Relaxed structures from a DFT study of these cases:
- Ge on Zn's site with added H near the interface of amorphous Al2O3 on amorphous InGaZn4O7
- Ge on Zn's site near the interface of amorphous Al2O3 on amorphous InGaZn4O7

They can include metastable forms and reference structures, such as a clean host or a free molecule. Learned potentials proposed many of the starting structures, and made any amorphous part.

A periodic cell (Al52Ga11GeIn11O155Zn43, charge +2), relaxed in HSE06:
273
Lattice="11 0 0 0 11 0 0 0 25.5228" pbc="T T T"
O 2.2 0.313 0.004
Al 3.641 1.345 0.026
Zn 3.591 4.378 0.029
Zn 0.581 1.342 0.179
O 5.54 3.889 0.156
O 8.58 7.763 0.185
Al 10.714 4.593 0.318
Zn 2.305 6.939 0.3
Zn 10.549 7.907 0.387
Zn 5.116 8.649 0.364
Ga 6.67 0.508 0.488
In 7.59 5.84 0.631
O 7.024 9.737 0.58
O 3.223 8.824 0.761
Zn 8.641 2.33 1.383
O 3.028 5.609 1.425
O 6.053 7.208 1.426
O 3.985 1.883 1.682
O 10.45 1.581 1.829
O 7.788 4.022 2.048
O 6.898 1.382 2.096
O 10.889 4.499 2.105
O 0.874 7.618 2.084
In 7.761 8.469 2.122
In 5.745 3.211 2.242
Zn 4.491 6.535 2.362
Zn 1.38 5.728 2.543
O 8.738 6.643 2.615
Zn 2.366 8.899 2.58
Zn 10.689 10.931 2.796
Ga 3.078 0.985 3.022
O 9.534 9.386 3.007
O 1.69 10.709 3.034
Zn 0.357 2.832 3.146
O 4.924 4.898 3.313
Zn 10.481 7.684 3.483
In 8.948 4.844 3.634
O 3.814 7.923 3.611
O 6.968 9.57 3.684
O 4.422 0.026 3.828
Zn 6.349 0.639 3.827
O 2.204 2.466 3.8
O 5.547 2.533 4.364
O 1.96 5.489 4.445
Zn 5.247 9.004 4.425
In 3.465 3.905 4.587
Ga 8.66 9.998 4.65
O 10.232 3.456 4.681
O 10.294 0.172 4.82
Zn 5.793 5.757 4.845
O 0.989 8.43 4.826
O 9.961 6.383 5.102
Zn 2.655 7.316 5.075
Zn 1.115 10.4 5.054
O 7.605 5.023 5.303
O 7.671 0.417 5.391
O 6.399 7.382 5.628
Zn 4.279 0.561 5.688
In 0.388 4.884 5.745
O 8.932 8.684 5.944
Zn 9.42 1.534 5.963
Ga 8.176 6.876 5.952
O 4.646 4.667 6.074
O 2.423 0.284 6.191
In 6.456 3.232 6.151
O 4.972 9.742 6.217
In 10.838 8.033 6.531
O 1.757 3.635 6.721
O 3.303 7.665 6.872
Zn 6.578 10.76 6.879
O 5.4 1.454 7.049
Zn 1.497 1.706 7.005
O 8.21 2.505 7.157
Zn 5.368 8.097 7.236
Zn 2.895 9.607 7.346
O 0.515 6.233 7.466
O 10.701 1.476 7.634
O 0.877 9.405 7.598
O 8.65 6.841 7.847
Zn 4.654 5.129 7.96
O 6.201 3.989 8.177
Zn 2.283 6.845 8.258
O 6.694 9.571 8.413
Zn 4.201 1.218 8.568
Zn 9.688 2.864 8.576
Ga 1.94 3.878 8.559
O 5.688 6.723 8.617
Zn 0.078 10.813 8.6
Zn 6.955 2.292 8.744
Zn 7.298 5.51 8.703
O 2.541 2.167 8.922
Zn 10.209 5.766 8.94
O 3.84 10.324 8.926
O 3.106 5.161 9.136
In 8.273 8.521 9.125
O 0.358 4.095 9.451
O 8.768 4.484 9.453
O 9.527 10.088 9.678
O 5.667 1.387 9.939
O 2.266 7.74 9.915
Zn 5.638 10.238 10.05
O 8.533 2.015 10.081
O 1.178 0.007 10.249
Zn 5.474 7.241 10.427
O 10.339 7.062 10.513
O 7.641 7.163 10.666
In 2.829 9.627 10.651
Ga 8.547 0.327 10.776
In 2.146 1.721 10.995
Ga 8.35 3.643 11.127
Zn 3.437 5.096 11.225
Ga 1.079 7.27 11.176
O 4.728 8.825 11.23
O 7.185 10.269 11.259
Ga 5.369 2.452 11.392
O 6.551 3.891 11.375
Zn 0.344 4.418 11.412
Zn 10.85 10.09 11.365
O 3.679 3.182 11.513
O 3.469 0.306 11.807
Ge 8.966 6.889 11.8
O 9.498 5.09 11.925
O 4.898 6.146 11.962
O 0.623 2.646 12.094
O 1.667 5.746 12.081
O 1.115 8.853 12.082
O 9.672 0.32 12.231
O 9.31 8.428 12.651
Zn 6.373 5.269 12.806
O 8.47 2.668 12.856
Zn 4.677 7.87 12.989
Zn 7.633 9.575 12.979
O 5.628 1.61 13.122
Ga 10.163 1.917 13.108
Al 4.098 0.514 13.412
O 8.003 6.304 13.497
Zn 0.001 8.57 13.726
O 2.957 7.533 13.872
Zn 9.634 5.264 13.961
Ga 7.109 2.408 14.101
Zn 4.298 3.229 14.106
Al 1.994 6.046 14.061
O 6.323 8.338 14.067
Zn 1.546 2.679 14.172
O 2.717 4.407 14.224
O 0.189 6.657 14.224
O 3.166 1.649 14.258
O 6.198 4.06 14.338
O 4.211 9.97 14.337
O 0.215 1.199 14.362
O 10.522 3.691 14.404
O 7.206 10.633 14.581
O 1.218 9.614 14.853
Al 7.546 7.365 14.968
Al 2.835 8.908 14.962
Al 5.777 9.778 15.264
Al 0.36 -0.001 15.562
O 7.815 1.882 15.731
O 9.058 7.836 15.78
O 9.707 10.407 15.928
Al 8.124 0.172 15.963
O 4.329 5.674 15.997
O 1.788 5.973 15.964
Al 10.77 3.752 16.127
Al 5.889 4.766 16.066
Al 0.178 6.705 16.061
O 4.595 3.225 16.15
Al 2.953 4.425 16.152
O 6.8 6.364 16.162
O 1.496 3.234 16.256
O 5.338 0.146 16.548
O 10.077 5.405 16.534
O 3.171 8.388 16.592
O 6.421 8.892 16.668
O 7.396 4.144 16.968
Al 9.724 8.957 16.958
O 0.882 0.555 17.055
Al 4.844 1.769 17.12
O 0.32 8.171 17.071
O 9.836 2.875 17.25
Al 3.532 6.474 17.421
Al 1.625 1.989 17.549
Al 7.96 2.512 17.524
Al 8.566 5.32 17.556
O 7.746 0.035 17.707
Al 6.434 7.447 17.778
O 3.291 1.515 17.935
O 3.064 4.718 17.924
Al 1.915 8.629 17.852
Al 6.106 10.243 17.979
O 6.172 2.333 18.196
O 5.052 6.525 18.414
O 7.804 6.589 18.518
O 2.433 7.174 18.623
O 9.477 9.434 18.649
O 2.223 10.034 18.819
O 1.094 2.943 18.921
O 5.977 8.802 19.042
O 8.786 1.902 19.095
Al 10.202 3.064 19.117
O 9.191 4.577 19.102
Al 8.958 0.144 19.243
Al 3.348 0.322 19.247
O 5.11 0.124 19.315
Al 2.523 4.185 19.493
Al 5.757 3.098 19.716
O 6.475 4.693 20.041
O 3.96 3.11 20.092
O 1.15 5.287 20.071
Al 8.192 5.629 20.149
Al 5.209 5.927 20.076
O 0.738 8.409 20.109
Al 10.009 8.515 20.051
O 10.683 0.251 20.245
Al 2.042 6.949 20.333
O 9.313 7.018 20.447
Al 1.191 10.143 20.41
O 7.766 10.794 20.545
O 3.587 5.577 20.626
Al 5.057 8.642 20.558
O 2.46 0.416 20.773
Al 6.123 0.346 20.868
O 10.546 3.02 20.945
O 3.327 8.333 20.959
O 5.919 2.07 21.136
O 5.877 7.159 21.173
Al 0.587 4.351 21.422
O 9.541 9.191 21.638
O 5.314 9.979 21.65
Al 10.764 1.416 21.666
Al 4.272 2.634 21.838
O 2.209 3.76 22.037
O 8.4 5.549 22.014
O 1.854 6.639 22.129
Al 9.041 7.3 22.18
Al 8.42 10.483 22.219
O 0.964 10.074 22.336
O 9.251 1.119 22.513
Al 3.305 5.337 22.501
Al 2.369 0.318 22.563
Al 2.995 8.073 22.73
O 3.978 1.146 22.755
O 4.734 4.083 22.807
O 1.088 1.612 22.926
O 6.852 0.328 22.973
O 10.809 4.813 22.958
O 7.651 7.931 23.007
O 4.232 6.834 23.145
Al 5.993 7.222 23.073
Al 8.978 4.585 23.332
O 10.451 7.494 23.261
O 7.579 3.384 23.392
Al 10.633 9.312 23.352
Al 5.085 10.568 23.374
Al 7.918 1.662 23.531
O 3.272 9.852 23.475
Al 0.834 6.358 23.634
Al 1.665 3.263 23.76
O 8.978 9.944 23.886
Al 6.063 4.218 23.988
O 2.307 5.095 24.082
O 5.78 8.873 24.086
O 6.55 5.881 24.204
O 1.954 7.875 24.198
Al 7.718 8.889 24.55
O 3.032 2.729 24.75
Al 2.139 9.571 24.992
O 5.071 0.413 25.074
O 0.413 3.166 25.088
O 9.098 4.751 25.115
O 0.318 9.547 25.06
O 8.036 1.481 25.257
O 0.378 6.157 25.408

A periodic cell (Al52Ga11GeIn11O155Zn43, charge +1, net moment 1 μB), relaxed in HSE06:
273
Lattice="11 0 0 0 11 0 0 0 25.5228" pbc="T T T"
Al 3.631 1.344 0.015
Zn 3.576 4.381 0.031
Zn 0.57 1.34 0.185
O 5.522 3.879 0.15
O 8.572 7.764 0.173
Al 10.703 4.584 0.321
Zn 2.258 6.965 0.349
Zn 10.53 7.9 0.4
Zn 5.103 8.636 0.368
Ga 6.653 0.499 0.489
O 7.015 9.73 0.577
In 7.588 5.831 0.653
O 3.211 8.837 0.763
Zn 8.627 2.309 1.393
O 3.014 5.606 1.421
O 6.032 7.206 1.419
O 3.973 1.869 1.671
O 10.438 1.558 1.818
O 7.769 3.993 2.044
O 6.881 1.369 2.093
O 10.878 4.481 2.105
O 0.88 7.603 2.075
In 7.754 8.458 2.124
In 5.724 3.199 2.252
Zn 4.483 6.517 2.37
Zn 1.377 5.698 2.563
O 8.691 6.599 2.558
Zn 2.373 8.895 2.6
Zn 10.694 10.911 2.796
Ga 3.076 0.977 3.026
O 9.538 9.357 3.003
O 1.69 10.7 3.023
Zn 0.347 2.807 3.151
O 4.906 4.88 3.319
Zn 10.507 7.681 3.5
In 8.941 4.824 3.624
O 3.814 7.912 3.613
O 6.975 9.565 3.684
O 4.425 0.005 3.81
Zn 6.355 0.623 3.827
O 2.195 2.455 3.791
O 5.522 2.509 4.377
Zn 5.247 8.999 4.427
O 1.95 5.481 4.453
In 3.445 3.89 4.629
O 10.213 3.414 4.687
Ga 8.67 9.995 4.655
O 10.301 0.162 4.809
Zn 5.789 5.753 4.839
O 1 8.43 4.823
O 9.953 6.379 5.053
Zn 2.656 7.299 5.084
Zn 1.123 10.402 5.069
O 7.6 5.011 5.29
O 7.681 0.423 5.379
O 6.404 7.384 5.61
Zn 4.307 0.588 5.668
In 0.37 4.868 5.755
Zn 9.442 1.58 5.921
Ga 8.183 6.866 5.932
O 8.938 8.684 5.956
O 4.662 4.671 6.083
O 2.451 0.301 6.171
In 6.462 3.233 6.151
O 4.984 9.754 6.217
In 10.852 8.046 6.541
O 1.805 3.64 6.707
O 3.324 7.668 6.871
Zn 6.597 10.768 6.878
Zn 1.516 1.714 6.99
O 5.42 1.456 7.056
O 8.217 2.503 7.155
Zn 5.382 8.095 7.226
Zn 2.932 9.623 7.324
O 0.529 6.243 7.46
O 10.719 1.492 7.615
O 0.907 9.44 7.572
O 8.655 6.807 7.821
Zn 4.667 5.133 7.967
O 6.207 3.983 8.191
Zn 2.299 6.849 8.253
O 6.711 9.583 8.417
Zn 4.212 1.224 8.564
Zn 9.693 2.874 8.557
Ga 1.957 3.884 8.552
O 5.702 6.728 8.614
Zn 0.088 10.831 8.585
Zn 6.965 2.28 8.739
Zn 7.311 5.501 8.686
O 2.561 2.177 8.934
Zn 10.224 5.761 8.927
O 3.86 10.329 8.925
O 3.119 5.165 9.149
In 8.304 8.511 9.068
O 0.378 4.099 9.455
O 8.781 4.488 9.461
O 9.536 10.091 9.674
O 5.673 1.392 9.945
O 2.279 7.746 9.912
Zn 5.657 10.239 10.047
O 8.549 2.016 10.084
O 1.188 0.013 10.243
Zn 5.501 7.251 10.425
O 10.355 7.068 10.506
In 2.842 9.636 10.639
O 7.653 7.186 10.658
Ga 8.553 0.324 10.769
In 2.155 1.729 10.992
Ga 8.364 3.644 11.124
Zn 3.451 5.102 11.216
Ga 1.095 7.269 11.171
O 4.737 8.829 11.231
Zn 10.857 10.074 11.332
O 7.173 10.313 11.292
Ga 5.38 2.453 11.396
O 6.567 3.886 11.393
Zn 0.354 4.423 11.409
O 3.695 3.19 11.553
O 3.469 0.311 11.814
Ge 8.981 6.901 11.78
O 9.506 5.102 11.928
O 4.911 6.151 11.963
O 0.632 2.648 12.108
O 1.678 5.752 12.096
O 1.123 8.852 12.079
O 9.687 0.304 12.225
O 9.316 8.428 12.659
Zn 6.387 5.276 12.806
O 8.487 2.67 12.871
Zn 4.679 7.873 12.981
Zn 7.639 9.576 12.981
O 5.627 1.617 13.14
Ga 10.168 1.894 13.088
Al 4.092 0.525 13.417
O 8.003 6.306 13.511
Zn 0.013 8.579 13.717
O 2.965 7.541 13.882
Zn 9.64 5.282 13.953
Ga 7.114 2.415 14.104
Zn 4.293 3.236 14.079
Al 2.001 6.055 14.065
O 6.319 8.343 14.073
Zn 1.534 2.7 14.165
O 2.72 4.416 14.239
O 0.203 6.675 14.247
O 3.151 1.657 14.262
O 6.201 4.065 14.342
O 4.21 9.983 14.343
O 0.189 1.228 14.392
O 10.554 3.736 14.416
O 7.211 10.631 14.592
O 1.221 9.632 14.852
Al 7.543 7.365 14.967
Al 2.837 8.922 14.963
Al 5.776 9.781 15.264
Al 0.359 0.01 15.568
O 7.811 1.885 15.742
O 9.038 7.847 15.795
O 9.709 10.416 15.941
Al 8.123 0.175 15.971
O 4.334 5.674 16.005
O 1.809 5.984 15.986
O 4.592 3.225 16.146
Al 10.78 3.772 16.137
Al 5.892 4.769 16.061
Al 0.199 6.71 16.076
Al 2.967 4.416 16.156
O 6.796 6.371 16.17
O 1.501 3.24 16.268
O 5.336 0.153 16.552
O 10.092 5.424 16.567
O 3.168 8.402 16.595
O 6.393 8.893 16.675
O 7.399 4.154 16.968
Al 9.721 8.962 16.961
O 0.886 0.556 17.064
Al 4.843 1.773 17.118
O 0.321 8.184 17.072
O 9.838 2.89 17.252
Al 3.516 6.472 17.417
Al 7.961 2.525 17.521
Al 1.626 1.993 17.553
Al 8.567 5.331 17.561
O 7.74 0.02 17.712
Al 6.423 7.447 17.778
O 3.292 1.518 17.94
O 3.068 4.713 17.933
Al 1.916 8.638 17.852
Al 6.096 10.242 17.981
O 6.171 2.339 18.194
O 5.036 6.534 18.418
O 7.79 6.59 18.528
O 2.421 7.176 18.622
O 9.477 9.432 18.654
O 2.223 10.037 18.828
O 1.091 2.942 18.928
O 8.786 1.898 19.084
Al 10.198 3.066 19.116
O 9.178 4.575 19.108
O 5.974 8.804 19.05
Al 8.951 0.14 19.24
O 5.107 0.128 19.321
Al 3.345 0.327 19.254
Al 2.52 4.186 19.502
Al 5.75 3.094 19.716
O 6.463 4.691 20.04
O 3.956 3.103 20.096
O 1.139 5.291 20.068
Al 5.199 5.925 20.073
O 0.734 8.411 20.115
Al 10.005 8.512 20.054
O 10.677 0.252 20.247
Al 8.18 5.63 20.154
Al 2.034 6.95 20.333
O 9.311 7.014 20.449
Al 1.185 10.145 20.416
O 7.763 10.794 20.545
O 3.577 5.571 20.623
Al 5.052 8.634 20.56
O 2.454 0.415 20.779
Al 6.12 0.342 20.878
O 10.534 3.021 20.943
O 3.322 8.325 20.959
O 5.918 2.068 21.137
O 5.871 7.151 21.172
Al 0.575 4.354 21.419
O 9.535 9.19 21.637
O 5.306 9.973 21.65
Al 10.755 1.419 21.665
Al 4.271 2.629 21.841
O 2.197 3.76 22.025
O 8.387 5.549 22.014
O 1.847 6.638 22.128
Al 9.035 7.298 22.182
Al 8.416 10.481 22.219
O 0.954 10.075 22.341
O 9.242 1.12 22.512
Al 3.295 5.33 22.5
Al 2.359 0.317 22.571
Al 2.991 8.063 22.735
O 3.973 1.14 22.752
O 4.727 4.08 22.803
O 1.08 1.615 22.917
O 6.843 0.324 22.962
O 10.795 4.813 22.953
O 7.643 7.935 23.001
O 4.227 6.823 23.14
Al 5.989 7.213 23.076
Al 8.964 4.586 23.335
O 10.448 7.491 23.256
O 7.567 3.381 23.387
Al 10.625 9.307 23.357
Al 5.075 10.555 23.375
Al 7.906 1.659 23.531
O 3.265 9.842 23.468
Al 0.832 6.354 23.641
Al 1.656 3.264 23.756
O 8.97 9.943 23.883
Al 6.052 4.216 23.994
O 2.291 5.087 24.072
O 5.768 8.866 24.084
O 6.55 5.877 24.204
O 1.954 7.863 24.204
Al 7.71 8.887 24.551
O 3.027 2.731 24.738
Al 2.13 9.566 24.99
O 5.06 0.406 25.064
O 0.405 3.163 25.082
O 9.088 4.744 25.114
O 0.31 9.533 25.061
O 8.019 1.472 25.253
O 0.361 6.15 25.406
O 2.187 0.317 25.485

A periodic cell (Al52Ga11GeHIn11O155Zn43, charge +1), relaxed in r2SCAN:
274
Lattice="11 0 0 0 11 0 0 0 25.5228" pbc="T T T"
O 2.175 0.316 0.032
Al 3.612 1.353 0.037
Zn 3.557 4.383 0.033
Zn 0.536 1.307 0.205
O 5.507 3.886 0.166
O 8.552 7.759 0.204
Al 10.673 4.571 0.345
Zn 2.273 6.948 0.35
Zn 10.517 7.893 0.388
Zn 5.084 8.656 0.403
Ga 6.646 0.511 0.502
In 7.547 5.827 0.644
O 7.005 9.741 0.62
O 3.201 8.832 0.801
Zn 8.616 2.33 1.407
O 2.993 5.589 1.443
O 6.029 7.21 1.454
O 3.943 1.904 1.689
O 10.409 1.564 1.857
O 6.87 1.394 2.11
O 7.746 4.009 2.054
O 10.835 4.48 2.143
O 0.868 7.608 2.061
In 7.75 8.464 2.158
In 5.679 3.206 2.256
Zn 4.464 6.517 2.361
Zn 1.351 5.71 2.559
O 8.745 6.633 2.613
Zn 2.331 8.903 2.627
Zn 10.682 10.918 2.842
Ga 3.033 0.971 3.011
O 1.652 10.703 3.046
O 9.521 9.37 3.084
Zn 0.348 2.794 3.159
O 4.899 4.895 3.326
Zn 10.488 7.668 3.46
In 8.961 4.814 3.604
O 3.798 7.906 3.598
O 6.964 9.559 3.733
O 4.415 10.974 3.729
Zn 6.339 0.592 3.79
O 2.169 2.458 3.794
O 5.404 2.493 4.391
O 1.933 5.491 4.438
Zn 5.186 9.037 4.383
O 10.227 3.426 4.715
In 3.432 3.882 4.663
Ga 8.658 10.029 4.719
O 10.287 0.19 4.847
Zn 5.778 5.807 4.809
O 1.003 8.417 4.763
O 9.951 6.423 5.095
Zn 2.665 7.289 5.07
O 7.591 4.996 5.247
Zn 1.081 10.387 5.178
O 7.648 0.494 5.334
Zn 4.313 0.683 5.565
O 6.455 7.405 5.599
In 0.391 4.86 5.772
Zn 9.462 1.632 5.923
Ga 8.195 6.804 5.916
O 2.493 0.356 6.105
In 6.447 3.249 6.134
O 4.673 4.74 6.066
O 8.936 8.785 6.142
O 4.93 9.788 6.164
In 10.914 8 6.51
O 1.897 3.653 6.647
O 3.339 7.685 6.834
Zn 6.525 10.893 6.815
O 5.361 1.52 7.007
Zn 1.564 1.726 6.977
O 8.217 2.525 7.123
Zn 5.404 8.16 7.199
Zn 2.997 9.668 7.272
O 0.583 6.22 7.444
O 0.911 9.568 7.37
O 10.758 1.564 7.565
O 8.689 6.773 7.754
Zn 4.692 5.169 7.95
O 6.202 3.988 8.164
Zn 2.374 6.823 8.228
O 6.66 9.729 8.311
Zn 9.734 2.913 8.543
Ga 2.03 3.876 8.52
O 5.757 6.753 8.544
In 8.44 8.759 8.486
Zn 4.242 1.229 8.557
Zn 7.333 5.5 8.618
Zn 0.161 10.9 8.556
Zn 7.009 2.33 8.757
O 2.581 2.153 8.878
O 3.877 10.334 8.898
Zn 10.267 5.741 8.976
O 3.169 5.167 9.132
O 0.428 4.065 9.369
O 8.784 4.515 9.371
O 9.559 10.204 9.512
O 2.315 7.746 9.848
O 5.709 1.394 9.923
O 8.575 2.035 10.016
Zn 5.672 10.302 10.038
O 1.24 10.981 10.19
O 10.412 7.139 10.355
Zn 5.597 7.321 10.353
O 7.632 8.062 10.378
In 2.885 9.601 10.645
Ga 8.627 0.355 10.735
H 7.486 9.02 10.803
In 2.228 1.692 10.976
Ga 8.447 3.62 11.123
Ga 1.116 7.24 11.109
Zn 3.576 5.122 11.241
O 4.809 8.854 11.213
O 6.636 3.89 11.349
Zn 10.909 10.081 11.346
O 7.236 10.334 11.316
Ga 5.455 2.461 11.408
Zn 0.563 4.318 11.361
O 3.759 3.195 11.486
Ge 8.877 7.086 11.555
O 3.525 0.279 11.803
O 9.775 4.616 11.864
O 5.079 6.177 11.889
O 1.778 5.75 12.032
O 1.19 8.827 12.03
O 9.81 0.408 12.122
O 0.81 2.588 12.171
O 9.359 8.609 12.57
Zn 6.56 5.28 12.803
O 8.413 2.511 12.879
Zn 4.783 7.847 12.978
O 5.649 1.572 13.114
Ga 10.193 2.007 13.121
Zn 7.768 9.653 13.094
Al 4.14 0.502 13.415
Zn 0.02 8.565 13.65
Zn 9.699 5.247 13.707
O 7.992 6.062 13.845
O 3.035 7.508 13.845
Al 2.015 6.05 14.039
Ga 7.101 2.387 14.141
Zn 4.304 3.237 14.088
O 6.401 8.317 14.108
Zn 1.571 2.637 14.171
O 2.724 4.402 14.224
O 0.213 6.664 14.171
O 3.207 1.629 14.287
O 6.149 4.027 14.338
O 4.249 9.946 14.325
O 0.195 1.177 14.371
O 10.525 3.671 14.391
O 7.208 10.659 14.631
O 1.238 9.583 14.817
Al 2.867 8.885 14.93
Al 7.573 7.271 15.043
Al 5.794 9.749 15.279
Al 0.367 10.963 15.541
O 7.789 1.885 15.796
O 1.775 5.992 15.947
O 9.082 7.79 15.857
Al 8.138 0.184 16.011
O 4.322 5.685 16.013
Al 0.132 6.714 16.019
O 9.708 10.394 15.956
Al 10.741 3.76 16.112
Al 2.936 4.431 16.146
Al 5.88 4.766 16.069
O 4.57 3.237 16.176
O 1.481 3.233 16.257
O 6.768 6.381 16.3
O 5.32 0.144 16.565
O 10.092 5.399 16.588
O 3.193 8.396 16.581
O 6.397 8.896 16.716
O 0.91 0.508 17.042
O 7.383 4.153 16.994
Al 9.739 8.952 16.993
Al 4.827 1.773 17.118
O 0.338 8.181 17.064
O 9.844 2.847 17.258
Al 3.522 6.478 17.433
Al 1.603 1.975 17.53
Al 7.949 2.533 17.547
Al 8.54 5.364 17.553
O 7.736 0.01 17.749
Al 6.415 7.45 17.831
Al 1.927 8.642 17.82
O 3.273 1.522 17.947
O 3.037 4.728 17.931
Al 6.08 10.239 17.993
O 6.155 2.323 18.218
O 5.019 6.541 18.468
O 7.789 6.601 18.596
O 2.422 7.196 18.634
O 9.475 9.419 18.687
O 2.209 10.023 18.842
O 1.084 2.919 18.931
O 8.772 1.898 19.12
Al 10.189 3.064 19.111
O 9.166 4.567 19.105
O 5.969 8.813 19.093
O 5.079 0.123 19.334
Al 8.933 0.135 19.26
Al 3.318 0.33 19.255
Al 2.488 4.166 19.481
Al 5.733 3.091 19.731
O 3.931 3.105 20.108
O 6.451 4.681 20.078
O 1.128 5.284 20.077
Al 5.186 5.919 20.11
Al 9.997 8.489 20.082
Al 8.183 5.614 20.168
O 0.722 8.397 20.165
O 10.669 0.242 20.273
Al 2.016 6.953 20.341
Al 1.178 10.129 20.426
O 9.347 6.975 20.498
Al 5.027 8.637 20.586
O 7.743 10.793 20.574
O 3.56 5.58 20.658
O 2.441 0.413 20.798
Al 6.091 0.337 20.863
O 10.522 3.024 20.956
O 3.297 8.338 20.994
O 5.89 2.058 21.161
O 5.846 7.155 21.214
Al 0.56 4.356 21.431
Al 10.733 1.421 21.675
O 9.514 9.179 21.667
O 5.292 9.979 21.679
Al 4.238 2.627 21.853
O 8.354 5.543 22.048
O 2.175 3.752 22.059
O 1.817 6.638 22.154
Al 9.016 7.289 22.215
Al 8.39 10.474 22.244
O 0.952 10.052 22.37
O 9.225 1.118 22.531
Al 3.273 5.335 22.518
Al 2.342 0.309 22.587
O 3.95 1.143 22.788
O 4.702 4.081 22.82
Al 2.955 8.072 22.761
O 6.829 0.315 23.027
O 1.053 1.6 22.951
O 10.781 4.801 22.98
O 7.623 7.934 23.034
Al 5.959 7.223 23.1
O 4.194 6.834 23.185
Al 8.951 4.566 23.346
O 10.419 7.489 23.315
O 7.543 3.373 23.406
Al 10.607 9.312 23.378
Al 5.062 10.568 23.399
O 3.25 9.846 23.513
Al 7.894 1.656 23.555
Al 0.808 6.348 23.667
Al 1.623 3.251 23.778
O 8.956 9.945 23.917
Al 6.03 4.213 23.996
O 2.268 5.089 24.103
O 5.754 8.872 24.126
O 6.514 5.879 24.224
O 1.92 7.869 24.242
Al 7.689 8.893 24.577
O 3.007 2.732 24.752
Al 2.115 9.571 25.03
O 5.043 0.412 25.102
O 0.38 3.142 25.124
O 9.063 4.731 25.133
O 0.289 9.557 25.098
O 8.029 1.478 25.283
O 0.342 6.133 25.44
